Relaxed surfaces of Pb15Zr16TeO48 (Cm)

Miller indices refer to the conventional cell with roughly a = 16.7 Å, b = 16.5 Å, c = 11.8 Å, beta = 134.5°. A slab's termination, or an adsorbate's site, needn't be the most stable one. Unless it was free, the lattice is the bulk crystal's, which may come from another functional.

A (001) slab (96 O, 30 Pb, 2 Te and 32 Zr atoms), relaxed in r2SCAN with the first 76 atoms held:
160
Lattice="11.7504 0 0 -0.1049 11.7499 0 0 0 31.6697" pbc="T T F"
O 1.53 4.259 12.846
O 7.401 10.182 12.846
O 7.511 1.211 12.91
O 10.501 4.228 12.91
O 1.638 7.165 12.99
O 4.496 10.048 12.99
O 4.607 7.08 13.248
O 4.774 1.057 13.328
Zr 5.984 2.792 13.344
O 7.66 4.054 13.325
Zr 8.907 5.742 13.344
O 10.631 6.966 13.328
O 4.404 4.072 13.405
Zr 3.023 5.719 13.409
O 7.613 7.31 13.405
Zr 0.007 8.727 13.353
Zr 5.953 8.676 13.409
O 1.75 9.912 13.428
Zr 2.919 11.665 13.353
O 1.813 1.505 13.547
O 10.219 1.518 13.536
Zr 0.137 2.727 13.467
O 10.156 9.924 13.547
Zr 8.92 11.588 13.467
O 6.247 2.529 15.37
O 0.224 3.065 15.435
O 9.172 5.48 15.37
O 2.722 5.597 15.393
O 0.311 8.42 15.397
O 6.073 8.978 15.393
O 3.229 11.364 15.397
O 8.582 11.499 15.435
Pb 5.775 0.105 15.52
Pb 11.592 5.974 15.52
Pb 2.738 8.932 15.508
Pb 8.706 3.017 15.569
Pb 2.952 2.855 15.734
Pb 8.817 8.772 15.734
Pb 5.96 5.739 15.781
Pb 0.025 11.621 15.889
O 4.519 7.167 17.02
O 4.538 4.254 17.095
O 7.432 7.175 17.095
O 1.614 1.289 17.203
O 7.463 4.249 17.177
O 10.371 10.124 17.203
O 4.544 1.346 17.301
O 10.34 7.195 17.301
O 1.505 10.154 17.262
O 10.58 1.16 17.43
Zr 0.064 2.888 17.543
Zr 3.006 5.797 17.453
Zr 5.876 8.692 17.453
Zr 8.758 11.66 17.543
O 7.503 1.37 17.648
Zr 5.966 2.838 17.618
O 10.343 4.235 17.648
Zr 8.861 5.759 17.618
Zr 0.056 8.648 17.624
Zr 2.999 11.616 17.624
O 1.563 7.174 17.705
O 4.486 10.123 17.705
O 1.756 4.13 17.76
O 7.532 9.957 17.76
O 2.963 0.041 19.612
O 0.287 2.482 19.587
O 5.963 3.048 19.628
O 8.651 5.76 19.628
O 3.71 5.865 19.571
Te 5.733 5.964 19.641
O 5.814 7.988 19.571
O 11.631 8.786 19.612
O 9.166 11.441 19.587
Pb 11.623 0.126 19.717
Pb 2.695 2.855 19.795
Pb 8.815 9.03 19.795
Pb 6.041 5.658 7.424
O 4.663 4.31 8.683
O 7.424 4.288 8.677
O 4.639 7.048 8.715
O 7.377 7.049 8.683
O 1.495 1.022 8.963
O 10.672 1.069 9.011
O 4.571 1.355 8.964
O 10.331 7.167 8.964
O 10.637 10.246 8.963
O 1.66 7.115 9.068
O 4.545 10.026 9.068
O 1.464 10.195 9.105
O 7.549 1.322 9.159
O 10.391 4.189 9.159
Zr 3.108 5.677 9.241
Zr 5.996 8.591 9.241
Zr 6.041 2.757 9.26
Zr 0.126 2.903 9.32
O 1.768 4.078 9.262
Zr 8.943 5.684 9.26
Zr 0.116 8.358 9.287
O 7.583 9.945 9.262
Zr 3.289 11.559 9.287
Zr 8.743 11.598 9.32
Te 0.139 11.508 9.815
O 0.245 2.525 11.202
O 5.959 2.948 11.189
O 3.43 5.611 11.167
O 8.75 5.765 11.189
O 6.065 8.27 11.167
O 0.051 8.653 11.218
O 9.122 11.482 11.202
O 2.993 11.621 11.218
Pb 2.835 2.926 11.408
Pb 8.745 8.889 11.408
Pb 5.862 5.836 11.511
Pb 0.074 5.692 11.614
Pb 2.937 8.735 11.624
Pb 5.955 11.625 11.614
Pb 9.004 2.722 11.677
Pb 8.709 3.014 19.958
Pb 0.028 5.873 19.957
Pb 3.019 8.654 19.994
Pb 5.773 11.669 19.957
O 1.516 4.424 21.041
O 7.235 10.194 21.041
O 7.409 1.318 21.265
O 10.393 4.33 21.265
O 1.483 7.158 21.314
O 4.501 10.203 21.314
O 1.943 9.72 21.624
O 10.258 1.479 21.72
Zr 0.025 2.925 21.713
Zr 8.721 11.699 21.713
Zr 5.848 2.87 21.817
O 7.674 4.04 21.798
Zr 3.002 5.799 21.844
Zr 8.828 5.876 21.817
Zr 5.873 8.697 21.844
Zr 0.005 8.776 21.757
Zr 2.87 11.666 21.757
O 4.753 1.074 21.9
O 1.901 1.796 21.918
O 10.614 6.987 21.9
O 9.866 9.833 21.918
O 4.168 4.011 22.025
O 4.174 7.509 22.002
O 7.672 7.546 22.025
O 0.263 3.553 23.596
O 2.343 5.483 23.647
O 6.184 9.358 23.647
O 8.094 11.455 23.596
O 6.414 2.506 23.718
Pb 8.64 3.082 23.748
O 9.197 5.314 23.718
O 0.401 9.035 23.717
O 2.614 11.268 23.717
Pb 0.237 11.411 23.736
Pb 2.622 3.213 23.825
Pb 2.703 8.967 23.801
Pb 8.456 9.099 23.825
Pb 5.979 0.182 23.971
Pb 11.517 5.769 23.971

A (010) slab (96 O, 30 Pb, 2 Te and 32 Zr atoms), relaxed in r2SCAN with the first 64 atoms held:
160
Lattice="11.7694 0 0 -0.0615 11.8968 0 0 0 31.6108" pbc="T T F"
O 10.685 11.062 13.164
O 1.531 1.679 13.579
O 4.807 5.067 13.634
Zr 3.056 0.216 13.738
Zr 8.919 0.329 13.707
O 4.382 2.08 13.699
O 10.189 2.129 13.725
Zr 0.204 3.196 13.726
O 1.715 4.689 13.687
O 10.664 5.07 13.747
Zr 8.958 6.225 13.746
O 4.358 8.009 13.722
Zr 0.25 9.161 13.703
O 7.639 10.628 13.745
O 4.755 10.987 13.742
Zr 6.084 3.213 13.751
Zr 3.038 6.184 13.767
O 7.364 7.628 13.785
O 10.19 8.097 13.793
Zr 6.103 9.182 13.76
O 7.582 4.741 13.949
O 7.408 1.73 14.05
O 1.528 7.654 14.004
O 1.745 10.566 14.015
Pb 5.971 5.953 15.594
O 9.339 0.316 15.772
O 3.347 0.547 15.781
Pb 3.304 2.998 15.819
Pb 9.121 2.983 15.836
O 0.005 3.447 15.787
O 5.66 3.585 15.839
Pb 11.732 5.942 15.801
O 3.424 6.265 15.839
O 9.2 6.495 15.829
Pb 3.205 8.931 15.775
Pb 9.158 8.946 15.792
O 5.859 9.395 15.824
O 11.514 9.533 15.772
Pb 5.817 11.89 15.809
Pb 0.117 0.004 16.016
O 7.444 1.706 17.606
O 7.66 4.617 17.596
O 1.492 7.678 17.561
O 1.667 10.69 17.662
Zr 8.954 0.236 17.844
O 1.51 1.68 17.826
O 4.336 2.148 17.817
Zr 3.104 0.277 17.865
O 10.274 2.061 17.889
Zr 0.249 3.234 17.851
Zr 6.165 3.213 17.908
O 1.785 4.679 17.865
O 10.67 5.039 17.869
Zr 8.91 6.165 17.873
Zr 3.004 6.277 17.903
O 10.236 8.028 17.911
O 4.274 8.077 17.885
Zr 6.058 9.144 17.885
Zr 0.169 9.161 17.86
O 7.569 10.638 17.924
O 4.748 11.018 17.864
O 7.385 7.628 18.032
O 10.661 11.015 17.977
O 4.831 5.113 18.447
O 3.511 0.584 7.636
O 5.553 3.591 7.601
O 3.57 6.373 7.628
Pb 3.35 8.704 7.645
O 5.597 9.476 7.591
Pb 5.641 11.819 7.603
Pb 3.356 2.901 7.717
Pb 5.778 5.838 7.675
O 1.726 10.424 9.231
O 7.33 1.579 9.255
O 10.309 1.915 9.303
O 1.523 7.596 9.315
O 7.602 4.804 9.406
Zr 2.923 0.152 9.528
Zr 6.191 3.229 9.517
O 1.766 4.472 9.479
O 10.635 4.918 9.483
Zr 2.945 6.09 9.547
O 10.27 7.992 9.528
Zr 6.133 9.191 9.507
O 7.769 10.613 9.612
O 4.809 11.083 9.626
O 1.528 1.682 9.718
O 4.367 2.184 9.694
Zr 0.056 3.209 9.711
Zr 9.077 6.179 9.68
O 7.474 7.677 9.692
O 4.344 8.063 9.662
Zr 8.938 0.481 9.768
O 4.813 5.091 9.769
Zr 0.259 9.049 9.776
O 10.605 10.905 10.239
Pb 8.938 9.115 11.216
Pb 5.769 0.015 11.641
Te 11.736 0.023 11.628
O 3.341 0.418 11.64
Pb 3.16 2.848 11.573
Pb 5.897 5.944 11.607
O 8.678 0.812 11.678
O 6.268 3.449 11.674
O 11.68 3.513 11.659
O 9.173 6.201 11.65
O 3.065 6.495 11.663
O 0.327 8.749 11.686
Pb 3.384 8.881 11.657
O 5.875 9.445 11.654
Pb 0.079 6.007 11.789
Pb 9.055 3.202 11.895
Pb 3.14 9.15 19.716
Pb 5.994 0.058 19.822
O 8.98 0.546 19.948
O 6.243 2.801 19.925
O 2.762 6.76 19.933
O 0.353 9.397 19.937
O 3.319 0.252 19.961
Pb 9.3 2.932 19.954
O 0.021 3.497 19.957
Te 5.82 5.971 19.983
Pb 11.623 5.963 19.97
O 9.195 6.366 19.971
Pb 9.014 8.796 20.038
O 5.764 9.462 19.952
Pb -0.019 11.892 20.004
Pb 3.084 3.167 20.394
O 4.751 4.957 21.372
Zr 6.175 3.101 21.835
Zr 3.022 6.43 21.843
O 10.667 11.039 21.842
Zr 3.223 0.231 21.931
O 1.621 1.729 21.919
O 10.259 2.114 21.949
O 7.382 7.63 21.893
O 10.221 8.133 21.917
Zr 5.91 9.158 21.9
O 1.915 4.665 21.999
O 10.725 5.135 21.984
Zr 8.86 0.142 22.064
O 4.416 2.044 22.082
Zr 0.28 3.243 22.104
Zr 8.777 6.101 22.082
Zr 0.276 9.177 22.094
O 7.62 10.42 22.131
O 4.72 10.867 22.128
O 1.686 10.753 22.205
O 7.438 1.648 22.296
O 4.394 7.864 22.308
O 7.642 4.476 22.38
O 1.415 7.527 22.356
Pb 9.21 8.849 23.894
Pb 11.632 11.786 23.936
O 9.485 0.425 23.983
Pb 9.265 2.756 23.966
O 11.512 3.528 24.02
Pb 11.557 5.871 24.008
O 9.365 6.533 23.975
O 11.407 9.54 24.01

A (001) slab (96 O, 30 Pb, 2 Te and 32 Zr atoms), relaxed in r2SCAN with the first 80 atoms held:
160
Lattice="11.7504 0 0 -0.1049 11.7499 0 0 0 31.7631" pbc="T T F"
Pb 6.017 5.682 11.797
O 10.511 1.229 12.928
O 1.673 1.236 13.003
O 10.424 10.065 13.003
O 4.612 4.186 13.111
O 7.501 7.101 13.111
O 1.6 10.06 13.085
O 4.582 1.256 13.209
O 7.497 4.216 13.17
O 10.43 7.157 13.209
O 4.717 6.971 13.338
Zr 0.117 2.753 13.361
Zr 8.893 11.608 13.361
Zr 6.048 2.709 13.532
Zr 2.999 5.721 13.451
Zr 8.99 5.678 13.532
Zr 0.102 8.649 13.526
Zr 5.951 8.7 13.451
Zr 2.998 11.57 13.526
O 7.555 1.235 13.613
O 10.478 4.184 13.613
O 1.639 7.181 13.556
O 4.479 10.047 13.556
O 1.773 4.019 13.669
O 7.643 9.941 13.669
Te 11.725 0.025 15.549
O 0.056 2.049 15.479
O 5.872 2.848 15.521
O 3.408 5.502 15.495
O 8.85 5.852 15.521
O 6.174 8.293 15.495
O 0.1 8.859 15.536
O 2.787 11.571 15.536
O 9.597 11.676 15.479
Pb 5.759 5.938 15.625
Pb 3.056 3.091 15.703
Pb 8.582 8.666 15.703
Pb 8.983 2.743 15.941
Pb 0.073 5.731 15.875
Pb 2.891 8.78 15.889
Pb 5.915 11.625 15.875
O 1.53 4.259 17.143
O 7.401 10.182 17.143
O 7.511 1.211 17.207
O 10.501 4.228 17.207
O 1.638 7.165 17.287
O 4.496 10.048 17.287
O 4.607 7.08 17.545
O 4.774 1.057 17.624
Zr 5.984 2.792 17.641
O 7.66 4.054 17.622
Zr 8.907 5.742 17.641
O 10.631 6.966 17.624
Zr 0.007 8.727 17.649
Zr 2.919 11.665 17.649
O 4.404 4.072 17.701
Zr 3.023 5.719 17.706
O 7.613 7.31 17.701
Zr 5.953 8.676 17.706
O 1.75 9.912 17.725
O 1.813 1.505 17.844
O 10.219 1.518 17.833
Zr 0.137 2.727 17.763
O 10.156 9.924 17.844
Zr 8.92 11.588 17.763
O 6.247 2.529 19.667
O 0.224 3.065 19.731
O 9.172 5.48 19.667
O 2.722 5.597 19.689
O 0.311 8.42 19.693
O 6.073 8.978 19.689
O 3.229 11.364 19.693
O 8.582 11.499 19.731
Pb 5.775 0.105 19.817
Pb 11.592 5.974 19.817
Pb 2.738 8.932 19.805
Pb 8.706 3.017 19.866
Pb 2.952 2.855 20.031
Pb 8.817 8.772 20.031
Pb 5.96 5.739 20.078
Pb 3.127 8.547 7.645
Pb 9.061 2.666 7.652
O 7.629 1.323 8.852
O 10.416 1.323 8.947
O 7.624 4.09 8.915
O 10.39 4.11 8.852
O 1.737 7.233 8.903
O 4.523 7.163 8.867
O 4.428 9.948 8.903
O 1.65 10.01 8.855
O 1.612 4.264 9.038
O 7.396 10.099 9.038
O 1.695 1.272 9.326
O 4.591 4.15 9.305
O 7.536 7.122 9.305
O 10.388 10.043 9.326
O 4.738 1.113 9.375
Zr 0.276 2.777 9.354
Zr 6.038 2.751 9.364
Zr 3.111 5.592 9.374
Zr 8.949 5.688 9.364
O 10.575 7.002 9.375
Zr 0.108 8.647 9.352
Zr 6.082 8.589 9.374
Zr 8.871 11.449 9.354
Zr 2.999 11.565 9.352
Pb -0.021 5.889 11.217
Pb 5.757 11.719 11.217
O 6.344 2.525 11.288
O 0.166 3.036 11.293
O 9.177 5.384 11.288
O 2.92 5.697 11.325
O 0.422 8.445 11.269
O 5.975 8.779 11.325
O 3.204 11.252 11.269
O 8.611 11.556 11.293
Pb 8.863 2.862 11.562
Pb 2.917 8.755 11.614
Pb 0.108 11.539 11.648
Pb 3.114 2.769 11.691
Pb 8.904 8.611 11.691
Pb 11.684 0.066 20.077
O 4.419 1.434 21.335
O 4.452 7.234 21.315
O 10.251 7.318 21.335
O 4.629 4.339 21.372
O 7.348 7.082 21.372
O 1.434 1.108 21.501
O 10.332 1.406 21.469
O 10.55 10.306 21.501
O 7.59 4.124 21.631
O 1.731 9.931 21.701
Zr 3.01 5.794 21.822
Zr 5.879 8.688 21.822
Zr 5.934 2.841 21.899
Zr 8.858 5.79 21.899
Zr 0.054 8.694 21.855
Zr 2.952 11.618 21.855
Zr 0.062 2.876 21.959
Zr 8.77 11.662 21.959
O 7.151 1.03 22.087
O 1.982 3.871 22.107
O 10.68 4.59 22.087
O 1.26 6.877 22.063
O 7.792 9.734 22.107
O 4.78 10.429 22.063
O 3.284 0.52 23.742
O 3.754 5.794 23.724
O 5.885 7.945 23.724
O 11.155 8.462 23.742
O 0.174 2.243 23.823
O 5.281 2.531 23.752
O 9.161 6.447 23.752
O 9.404 11.556 23.823
Pb 5.622 0.232 23.902
Pb 11.464 6.126 23.902
Pb 11.653 0.097 24.109
Pb 2.964 2.783 24.096
Pb 8.889 8.761 24.096
Te 5.563 6.132 24.373

A (20-1) slab (96 O, 30 Pb, 2 Te and 32 Zr atoms), relaxed in r2SCAN with the first 79 atoms held:
160
Lattice="11.7811 0 0 -0.1661 11.78 0 0 0 31.6906" pbc="T T F"
Pb 5.745 5.951 11.683
Pb 3.044 3.103 11.768
Pb 8.556 8.692 11.768
Pb 0.025 5.826 11.907
Pb 5.79 11.673 11.907
O 3.162 0.176 12.024
Pb 8.913 2.828 12.014
Pb 3.016 8.642 12.005
O 11.483 8.616 12.024
O 8.405 0.441 12.063
O 5.621 2.874 12.056
O 11.292 3.369 12.063
O 8.821 6.119 12.056
O 2.511 6.258 12.075
O 5.393 9.181 12.075
O 4.168 4.536 13.937
O 7.138 7.548 13.937
Zr 2.813 0.13 14.002
O 1.197 1.501 13.952
Zr 11.524 8.965 14.002
O 10.131 10.562 13.952
Zr 8.762 0.089 14.08
O 9.891 1.864 14.145
Zr 11.65 3.018 14.08
Zr 5.704 3.076 14.079
O 1.089 4.708 14.116
Zr 2.768 5.952 14.139
Zr 8.62 6.033 14.079
O 3.978 7.694 14.103
Zr 5.703 8.928 14.139
O 6.923 10.624 14.116
O 4.227 1.606 14.441
O 7.147 4.57 14.381
O 10.068 7.531 14.441
O 1.246 10.388 14.407
O 7.144 1.655 14.473
O 10.061 4.614 14.473
O 1.192 7.53 14.456
O 4.102 10.482 14.456
Pb 5.797 0.097 15.845
Pb 11.599 5.982 15.845
Pb 2.716 8.938 15.82
Pb 8.733 3.005 15.878
Pb -0.074 11.689 15.993
Pb 2.994 2.875 16.139
Pb 8.783 8.745 16.139
O 8.794 0.112 16.205
O 11.627 2.985 16.205
Pb 5.935 5.764 16.225
O 2.82 5.921 16.247
O 5.734 8.877 16.247
O 2.511 0.375 16.256
O 5.345 3.363 16.272
O 8.327 6.388 16.272
O 11.276 9.264 16.256
O 7.269 4.449 17.986
Zr 8.648 0.144 18.197
O 6.98 1.455 18.163
O 3.896 2.014 18.223
Zr 11.593 3.131 18.197
O 10.259 4.78 18.163
Zr 2.652 6.14 18.239
O 0.945 7.342 18.155
O 9.656 7.856 18.223
Zr 5.513 9.042 18.239
O 4.287 10.732 18.155
Zr 2.83 0.132 18.262
Zr 5.789 3.053 18.319
Zr 8.644 5.948 18.319
O 3.773 7.896 18.344
Zr 11.523 8.948 18.262
O 1.087 10.544 18.427
O 10.037 1.719 18.536
O 1.419 4.456 18.527
O 7.18 10.298 18.527
O 1.171 1.605 18.664
O 4.538 5.043 18.713
O 6.637 7.171 18.713
O 10.027 10.587 18.664
Pb 6.16 5.781 7.075
Pb 2.844 2.561 7.718
Pb 0.181 5.614 7.879
Pb 3.183 8.38 7.851
Pb 8.872 9.049 7.907
O 2.39 0.448 8.035
O 5.716 3.84 8.011
O 2.61 6.096 7.956
O 8.097 6.083 7.983
O 5.421 8.23 7.987
O 11.14 9.349 8.017
Pb 11.366 11.589 7.975
O 0.571 3.306 8.099
O 9.026 11.37 8.062
O 10.451 4.887 9.704
Zr 8.597 0.266 9.819
O 6.931 1.385 9.782
O 3.852 2.021 9.798
Zr 5.798 3.079 9.798
O 0.82 7.068 9.773
O 9.657 7.917 9.848
Zr 5.713 8.97 9.818
O 1.543 10.035 9.834
O 4.42 10.601 9.79
O 9.833 1.951 9.935
Zr 11.55 3.067 9.921
Zr 2.741 5.902 9.945
Zr 8.634 5.941 9.853
Zr 2.749 11.725 9.888
Zr -0.111 8.86 9.957
O 3.866 7.704 10.091
O 7.374 10.195 10.063
O 10.521 10.921 10.344
O 0.899 1.217 10.394
O 1.43 4.38 10.396
O 7.2 4.547 10.385
O 4.296 4.683 10.36
O 6.997 7.416 10.398
Te 11.69 0.129 11.757
Pb 11.669 0.099 20.042
Pb 2.652 3.006 20.019
Pb 8.687 9.055 20.032
Pb 5.752 0.006 20.146
Te 5.616 6.082 20.081
Pb 8.922 2.875 20.291
O 3.039 0.327 20.415
O 5.686 2.774 20.416
O 8.911 6.021 20.409
Pb -0.038 6.078 20.364
O 2.421 6.195 20.425
O 11.308 8.76 20.39
O 8.434 0.387 20.482
O 11.304 3.276 20.478
O 5.48 9.361 20.469
Pb 2.648 8.909 20.924
Zr 2.691 0.251 22.336
Zr 5.589 3.194 22.324
O 4.223 4.664 22.349
Zr 2.704 6.039 22.337
Zr 8.602 6.119 22.332
Zr 5.636 8.922 22.347
Zr 11.385 8.95 22.343
O 1.199 10.466 22.304
Zr 8.685 0.081 22.397
Zr 11.626 3.186 22.407
O 7.021 7.461 22.357
O 1.172 7.601 22.394
O 9.962 10.505 22.419
O 1.235 1.693 22.496
O 1.163 4.69 22.571
O 3.96 7.754 22.596
O 9.889 1.778 22.731
O 9.994 7.509 22.735
O 4.136 10.663 22.779
O 4.3 1.666 22.946
O 7.22 4.415 22.875
O 9.969 4.51 22.903
O 6.926 10.57 22.899
O 7.111 1.61 23.059
Pb 5.617 0.171 24.134
Pb 8.595 3.146 24.137

A (11-1) slab (96 O, 30 Pb, 2 Te and 32 Zr atoms), relaxed in r2SCAN with the first 116 atoms held:
160
Lattice="11.7504 0 0 -5.7585 10.2779 0 0 0 36.988" pbc="T T F"
O -1.642 3.692 12.194
O 5.659 1.617 12.345
O 1.263 3.733 12.386
Pb 0.089 6.842 12.373
O 4.249 8.899 12.379
O 1.32 9.012 12.389
Pb 8.927 1.642 12.599
Pb 2.867 1.859 12.613
O -2.824 6.566 12.615
O -4.717 9.009 12.616
O -1.639 9.309 12.57
O 2.53 6.457 12.703
O -0.415 1.256 12.783
O 4.009 4.011 12.751
O 7.353 4.115 12.809
Pb 5.733 7.007 12.777
Zr -0.195 3.282 13.748
Zr 5.751 3.265 13.674
Zr -2.999 8.379 13.701
Zr 2.76 8.421 13.783
O -0.314 5.075 14.647
O 4.121 2.067 14.74
Pb -0.001 0.002 14.781
Pb 3.02 5.143 14.752
O 7.138 7.215 14.758
O 4.254 7.281 14.768
O 2.9 10.145 14.79
O 9.896 2.489 14.861
O 1.151 2.228 14.958
Pb 8.692 5.235 15.013
O 1.273 7.624 15.049
Pb 5.685 0.086 15.094
O 6.878 2.228 15.096
O 5.447 4.756 15.105
O -3.408 9.922 15.061
O -1.773 7.574 15.216
Zr 8.602 1.533 16.106
Zr -0.117 6.591 16.071
Zr 2.735 1.574 16.161
Zr 5.702 6.705 16.206
O 4.228 0.27 17.028
O 7.007 0.304 17.09
O -1.673 5.423 17.103
O 1.24 5.357 17.066
Pb -3.056 8.698 17.149
Pb 5.917 3.444 17.173
O 7.169 5.602 17.206
O 5.878 8.409 17.242
O 3.037 3.122 17.407
O 9.849 0.543 17.472
O 1.354 0.618 17.503
O 8.337 3.036 17.49
Pb -0.201 3.521 17.516
O 4.195 5.92 17.456
Pb 2.768 8.691 17.571
O -0.056 7.914 17.87
Zr 2.752 4.919 18.434
Zr 5.767 10.107 18.513
Zr 8.648 5.032 18.561
Zr -0.137 10.169 18.637
O 5.535 1.693 19.498
O 1.221 3.735 19.487
O -1.705 3.799 19.538
Pb 8.803 1.775 19.615
O 2.049 6.687 19.603
Te 0.026 6.801 19.563
O 4.239 8.839 19.552
O -2.892 6.672 19.721
O -1.813 9.529 19.68
O 1.531 9.528 19.664
Pb 2.806 1.816 19.843
O 7.166 4.176 19.822
O -0.489 1.331 19.898
Pb 5.73 6.98 19.873
O -4.774 9.091 19.919
O 4.003 4.206 19.973
Zr -0.207 3.344 20.945
Zr 5.694 3.311 20.86
Zr -3.024 8.451 20.866
Zr 2.725 8.5 20.994
O 4.245 7.181 21.784
O -0.205 5.105 21.935
Pb -0.016 0.053 21.963
O 4.144 2.11 21.969
O 1.215 2.223 21.979
O 7.15 7.222 21.976
O 6.928 2.22 22.206
O 10.006 2.52 22.16
Pb 3.064 5.13 22.189
Pb -2.996 5.348 22.203
O 3.063 10.055 22.205
O -1.855 7.5 22.341
O -3.334 9.946 22.293
Pb 5.628 0.218 22.367
O 5.472 4.745 22.373
O 1.489 7.604 22.399
Zr 8.646 1.59 23.291
Zr -0.112 6.754 23.264
Zr 5.692 6.77 23.338
Zr 2.655 1.632 23.373
O 5.573 8.564 24.237
O 7.033 0.426 24.348
O -1.743 5.556 24.329
Pb -2.843 8.632 24.342
O 4.149 0.492 24.358
O 2.795 3.356 24.38
Pb 5.886 3.49 24.371
O 7.038 5.717 24.548
O 4.033 5.978 24.451
O 1.168 0.834 24.639
Pb 2.828 8.724 24.603
O 8.238 3.133 24.651
Pb -0.178 3.574 24.684
O 1.015 5.716 24.686
O -0.416 8.245 24.695
O 9.872 0.785 24.806
O 3.65 1.148 7.577
O 6.567 6.113 7.671
Pb -0.732 9.78 8.067
Pb 7.852 4.444 8.204
Zr 2.773 1.419 9.301
Zr 5.703 6.537 9.372
O -2.212 4.905 9.687
O 0.851 10.089 9.71
O 0.991 0.837 9.939
O 3.908 5.943 9.923
O 5.773 8.371 10.035
O 3.981 0.062 10.093
O 2.958 3.142 10.218
Pb -0.262 3.71 10.159
Pb 2.866 8.942 10.226
O 6.928 5.247 10.291
O 0.881 5.623 10.542
O 9.74 0.559 10.558
Zr 2.721 4.971 11.221
Zr 5.783 10.1 11.195
Zr 8.591 5.014 11.5
Zr -0.182 10.188 11.457
Zr 2.886 4.908 25.619
Zr 5.856 10.097 25.566
Zr 8.627 5.075 25.843
Zr -0.068 10.134 25.846
O -1.561 3.795 26.461
O 4.551 4.136 26.456
O -4.586 8.848 26.477
O 1.379 8.855 26.525
Pb 0.127 6.953 26.71
Pb 8.869 2.01 26.775
O -1.612 9.278 27.015
O 5.881 1.465 27.051
O -2.826 6.587 27.159
O 7.438 4.015 27.265
O 2.035 5.153 27.421
O 11.336 0.677 27.456
Zr -3.208 8.461 27.719
Zr 5.643 3.28 27.781
Te 0.565 0.871 29.12
O -4.093 9.566 29.221
O 4.434 3.603 29.297
Pb 2.35 4.082 29.319
